Relaxed structures: Pm-3m LaPb3(110) on P4/mmm TiAl(101)

2 cells of LaPb3(110) on 5 of TiAl(101), with [001] along [10-1]; the film is strained by +0.8% and +0.3% in the plane and −0.2% along its normal. The learned potential PET-MAD placed the film on the substrate, for up to three pairs of terminations. DFT then relaxed up to 6 Å on each side of the interface, with the rest of the substrate held and the rest of the film rigid, and the same atoms of each slab alone.

The interface (25 Al, 8 La, 24 Pb and 25 Ti atoms), relaxed in r2SCAN+rVV10:
82
Lattice="0 4.9365 0 -14.031 0 0 0 0 38.4" pbc="T T F"
Al -12.63 1.052 7.257
Al -9.823 1.052 7.257
Al -7.017 1.052 7.257
Al -4.211 1.052 7.257
Al -1.405 1.052 7.257
Ti -11.226 3.506 7.378
Ti -8.42 3.506 7.378
Ti -5.614 3.506 7.378
Ti -2.808 3.506 7.378
Ti -0.002 3.506 7.378
Al -12.627 2.625 9.635
Al -9.821 2.625 9.635
Al -7.015 2.625 9.635
Al -4.208 2.625 9.635
Al -1.402 2.625 9.635
Ti -11.226 0.156 9.658
Ti -8.42 0.156 9.658
Ti -5.614 0.156 9.658
Ti -2.807 0.156 9.658
Ti -0.001 0.156 9.658
Ti -11.225 1.746 11.947
Ti -8.419 1.746 11.947
Ti -5.612 1.746 11.947
Ti -2.806 1.746 11.947
Ti 0 1.746 11.947
Al -12.628 4.214 11.947
Al -9.822 4.214 11.947
Al -7.016 4.214 11.947
Al -4.209 4.214 11.947
Al -1.403 4.214 11.947
Al -7.023 0.844 14.238
Al -1.396 0.844 14.238
Al -4.21 0.858 14.226
Al -12.625 0.838 14.266
Al -9.825 0.838 14.266
Ti -14.025 3.298 14.252
Ti -11.225 3.301 14.257
Ti -8.425 3.298 14.253
Ti -5.618 3.302 14.26
Ti -2.801 3.301 14.259
Ti -5.586 0.056 16.502
Ti -2.834 0.056 16.5
Al -7.029 2.411 16.526
Al -1.39 2.411 16.526
Ti -8.382 4.901 16.541
Ti -0.038 4.9 16.54
Al -12.633 2.371 16.554
Al -9.818 2.371 16.554
Al -4.21 2.499 16.564
Ti -11.225 4.877 16.559
Pb -6.348 3.846 18.956
Pb -2.073 3.846 18.953
Pb -12.816 4.09 19.031
Pb -9.637 4.089 19.031
Pb -4.211 1.272 19.306
Pb -11.23 1.646 20.53
La -7.773 1.503 20.764
La -0.656 1.502 20.764
Pb -5.942 3.971 22.391
Pb -2.489 3.971 22.392
Pb -12.986 3.97 22.47
Pb -9.476 3.97 22.47
La -11.232 1.509 24.122
Pb -7.725 1.509 24.122
La -4.217 1.509 24.122
Pb -0.709 1.509 24.122
Pb -12.986 3.977 25.858
Pb -9.479 3.977 25.858
Pb -5.971 3.977 25.858
Pb -2.463 3.977 25.858
Pb -11.229 1.511 27.43
Pb -4.214 1.511 27.43
La -7.729 1.507 27.535
La -0.713 1.507 27.535
Pb -13.153 3.974 29.46
Pb -9.329 3.974 29.468
Pb -6.138 3.974 29.46
Pb -2.313 3.974 29.468
La -11.246 1.508 30.631
La -4.23 1.508 30.631
Pb -7.731 1.509 31.186
Pb -0.716 1.509 31.186

The strained slab of Pm-3m LaPb3(110) alone (8 La and 24 Pb atoms), relaxed in r2SCAN+rVV10:
32
Lattice="0 4.9365 0 -14.031 0 0 0 0 25.6" pbc="T T F"
Pb -12.814 3.983 6.776
Pb -9.66 3.982 6.776
Pb -5.798 3.983 6.776
Pb -2.645 3.982 6.776
Pb -11.237 1.514 8.22
Pb -4.222 1.514 8.22
La -7.73 1.514 8.454
La -0.714 1.514 8.454
Pb -13.015 3.983 10.108
Pb -9.463 3.982 10.108
Pb -6 3.983 10.108
Pb -2.448 3.982 10.108
La -11.241 1.514 11.824
Pb -7.733 1.514 11.824
La -4.226 1.514 11.824
Pb -0.718 1.514 11.824
Pb -12.995 3.982 13.56
Pb -9.487 3.982 13.56
Pb -5.979 3.982 13.56
Pb -2.472 3.982 13.56
Pb -11.238 1.516 15.133
Pb -4.222 1.516 15.133
La -7.738 1.512 15.237
La -0.722 1.512 15.237
Pb -13.162 3.979 17.162
Pb -9.337 3.979 17.171
Pb -6.147 3.979 17.162
Pb -2.322 3.979 17.171
La -11.254 1.513 18.334
La -4.239 1.513 18.334
Pb -7.74 1.514 18.889
Pb -0.724 1.514 18.889

The interface (25 Al, 8 La, 24 Pb and 25 Ti atoms), relaxed in r2SCAN+rVV10:
82
Lattice="0 4.9365 0 -14.031 0 0 0 0 38.4" pbc="T T F"
Al -12.63 1.052 7.316
Al -9.823 1.052 7.316
Al -7.017 1.052 7.316
Al -4.211 1.052 7.316
Al -1.405 1.052 7.316
Ti -11.226 3.506 7.437
Ti -8.42 3.506 7.437
Ti -5.614 3.506 7.437
Ti -2.808 3.506 7.437
Ti -0.002 3.506 7.437
Ti -11.226 0.156 9.717
Ti -8.42 0.156 9.717
Ti -5.614 0.156 9.717
Ti -2.807 0.156 9.717
Ti -0.001 0.156 9.717
Al -12.627 2.625 9.694
Al -9.821 2.625 9.694
Al -7.015 2.625 9.694
Al -4.208 2.625 9.694
Al -1.402 2.625 9.694
Ti -11.225 1.746 12.006
Ti -8.419 1.746 12.006
Ti -5.612 1.746 12.006
Ti -2.806 1.746 12.006
Ti 0 1.746 12.006
Al -12.628 4.214 12.006
Al -9.822 4.214 12.006
Al -7.016 4.214 12.006
Al -4.209 4.214 12.006
Al -1.403 4.214 12.006
Al -7.032 0.835 14.246
Al -4.193 0.835 14.246
Al -12.628 0.85 14.327
Al -9.827 0.839 14.303
Al -1.397 0.839 14.304
Ti -8.405 3.259 14.338
Ti -5.612 3.278 14.286
Ti -2.819 3.259 14.338
Ti -11.22 3.298 14.357
Ti -0.004 3.298 14.357
Ti -5.612 4.934 16.359
Ti -8.355 0.005 16.508
Ti -2.869 0.006 16.508
Ti -11.204 4.934 16.563
Ti -0.019 4.934 16.566
Al -9.79 2.448 16.7
Al -1.435 2.449 16.7
Al -12.627 2.469 16.812
Al -6.971 2.461 16.782
Al -4.254 2.461 16.782
Pb -9.238 0.091 19.118
Pb -1.958 0.091 19.112
La -5.6 0.138 19.267
La -12.614 0.173 19.505
Pb -10.798 2.618 20.925
Pb -7.394 2.609 20.864
Pb -3.802 2.608 20.858
Pb -0.397 2.618 20.928
La -9.096 0.148 22.593
Pb -5.596 0.131 22.628
La -2.102 0.147 22.592
Pb -12.612 0.131 22.749
Pb -10.855 2.611 24.33
Pb -7.347 2.611 24.33
Pb -3.84 2.611 24.33
Pb -0.332 2.611 24.33
La -12.609 0.143 26.066
Pb -9.101 0.143 26.066
La -5.593 0.143 26.066
Pb -2.086 0.143 26.066
Pb -10.862 2.615 27.805
Pb -7.32 2.612 27.812
Pb -3.847 2.615 27.805
Pb -0.304 2.612 27.812
La -9.102 0.146 29.425
La -2.086 0.146 29.425
Pb -12.601 0.142 29.752
Pb -5.585 0.142 29.752
Pb -10.938 2.613 31.175
Pb -7.249 2.618 31.173
Pb -3.923 2.613 31.175
Pb -0.234 2.618 31.173

The strained slab of Pm-3m LaPb3(110) alone (8 La and 24 Pb atoms), relaxed in r2SCAN+rVV10:
32
Lattice="0 4.9365 0 -14.031 0 0 0 0 25.6" pbc="T T F"
Pb -9.099 0.101 6.794
Pb -2.083 0.101 6.794
La -12.608 0.103 7.212
La -5.593 0.103 7.213
Pb -10.731 2.571 8.462
Pb -7.467 2.571 8.463
Pb -3.714 2.571 8.462
Pb -0.45 2.571 8.462
Pb -12.606 0.103 10.408
La -9.095 0.102 10.356
Pb -5.59 0.103 10.407
La -2.08 0.102 10.356
Pb -10.848 2.571 12.04
Pb -7.34 2.571 12.04
Pb -3.832 2.571 12.04
Pb -0.325 2.571 12.04
La -12.602 0.103 13.776
Pb -9.094 0.103 13.776
La -5.586 0.103 13.776
Pb -2.079 0.103 13.776
Pb -10.855 2.575 15.515
Pb -7.313 2.572 15.522
Pb -3.84 2.575 15.515
Pb -0.297 2.572 15.522
La -9.095 0.106 17.135
La -2.079 0.106 17.135
Pb -12.594 0.102 17.462
Pb -5.578 0.102 17.462
Pb -10.931 2.573 18.885
Pb -7.242 2.578 18.884
Pb -3.916 2.573 18.885
Pb -0.227 2.578 18.884

The interface (25 Al, 8 La, 24 Pb and 25 Ti atoms), relaxed in r2SCAN+rVV10:
82
Lattice="0 4.9365 0 -14.031 0 0 0 0 38.4" pbc="T T F"
Al -12.63 1.052 6.984
Al -9.823 1.052 6.984
Al -7.017 1.052 6.984
Al -4.211 1.052 6.984
Al -1.405 1.052 6.984
Ti -11.226 3.506 7.106
Ti -8.42 3.506 7.106
Ti -5.614 3.506 7.106
Ti -2.808 3.506 7.106
Ti -0.002 3.506 7.106
Ti -11.226 0.156 9.386
Ti -8.42 0.156 9.386
Ti -5.614 0.156 9.386
Ti -2.807 0.156 9.386
Ti -0.001 0.156 9.386
Al -12.627 2.625 9.362
Al -9.821 2.625 9.362
Al -7.015 2.625 9.362
Al -4.208 2.625 9.362
Al -1.402 2.625 9.362
Ti -11.225 1.746 11.675
Ti -8.419 1.746 11.675
Ti -5.612 1.746 11.675
Ti -2.806 1.746 11.675
Ti 0 1.746 11.675
Al -12.628 4.214 11.675
Al -9.822 4.214 11.675
Al -7.016 4.214 11.675
Al -4.209 4.214 11.675
Al -1.403 4.214 11.675
Al -1.397 0.819 13.944
Al -12.637 0.843 14.03
Al -9.857 0.835 13.954
Al -6.997 0.874 13.969
Al -4.244 0.87 13.966
Ti -11.259 3.309 14.011
Ti -8.434 3.284 13.971
Ti -2.806 3.276 13.984
Ti -0.001 3.301 13.959
Ti -5.622 3.359 14.031
Ti -8.376 0.054 16.141
Ti -2.886 0.055 16.17
Al -1.371 2.329 16.186
Al -9.856 2.397 16.182
Ti -0.051 4.814 16.236
Al -4.222 2.499 16.265
Ti -5.636 0.099 16.352
Al -12.665 2.381 16.389
Al -7.036 2.471 16.351
Ti -11.241 4.893 16.351
Pb -2.144 3.73 18.522
Pb -9.097 3.875 18.523
Pb -4.014 1.181 18.945
Pb -10.89 1.433 19.064
La -0.14 1.362 19.436
La -7.221 1.426 19.756
Pb -12.386 3.861 21.248
Pb -5.34 3.864 21.288
Pb -1.779 3.884 21.529
Pb -8.84 3.897 21.572
Pb -0.099 1.419 23.019
La -10.664 1.422 23.108
Pb -7.103 1.394 23.142
La -3.653 1.413 23.095
Pb -12.436 3.887 24.841
Pb -8.928 3.887 24.841
Pb -5.421 3.887 24.841
Pb -1.913 3.887 24.841
Pb -10.658 1.418 26.506
La -7.162 1.417 26.54
Pb -3.642 1.418 26.506
La -0.147 1.417 26.54
Pb -12.611 3.887 28.329
Pb -8.938 3.885 28.27
Pb -5.595 3.887 28.329
Pb -1.923 3.885 28.27
La -10.662 1.421 29.825
La -3.647 1.421 29.825
Pb -7.134 1.417 30.395
Pb -0.118 1.417 30.395
Pb -12.365 3.89 31.466
Pb -5.35 3.89 31.466

The strained slab of Pm-3m LaPb3(110) alone (8 La and 24 Pb atoms), relaxed in r2SCAN+rVV10:
32
Lattice="0 4.9365 0 -14.031 0 0 0 0 26.88" pbc="T T F"
Pb -9.077 3.886 6.845
Pb -2.062 3.886 6.845
Pb -10.802 1.417 7.781
Pb -3.786 1.417 7.781
La -7.201 1.418 8.413
La -0.185 1.418 8.413
Pb -12.496 3.886 10.027
Pb -9.1 3.886 9.961
Pb -5.481 3.886 10.027
Pb -2.084 3.886 9.961
La -10.697 1.418 11.718
Pb -7.212 1.418 11.736
La -3.681 1.418 11.718
Pb -0.196 1.418 11.736
Pb -12.496 3.886 13.45
Pb -8.989 3.886 13.45
Pb -5.481 3.886 13.45
Pb -1.973 3.886 13.45
Pb -10.718 1.417 15.115
La -7.222 1.416 15.149
Pb -3.703 1.417 15.115
La -0.207 1.416 15.149
Pb -12.671 3.886 16.938
Pb -8.998 3.884 16.88
Pb -5.655 3.886 16.938
Pb -1.983 3.884 16.88
La -10.723 1.42 18.434
La -3.707 1.42 18.434
Pb -7.194 1.417 19.005
Pb -0.179 1.417 19.005
Pb -12.425 3.889 20.075
Pb -5.41 3.889 20.075
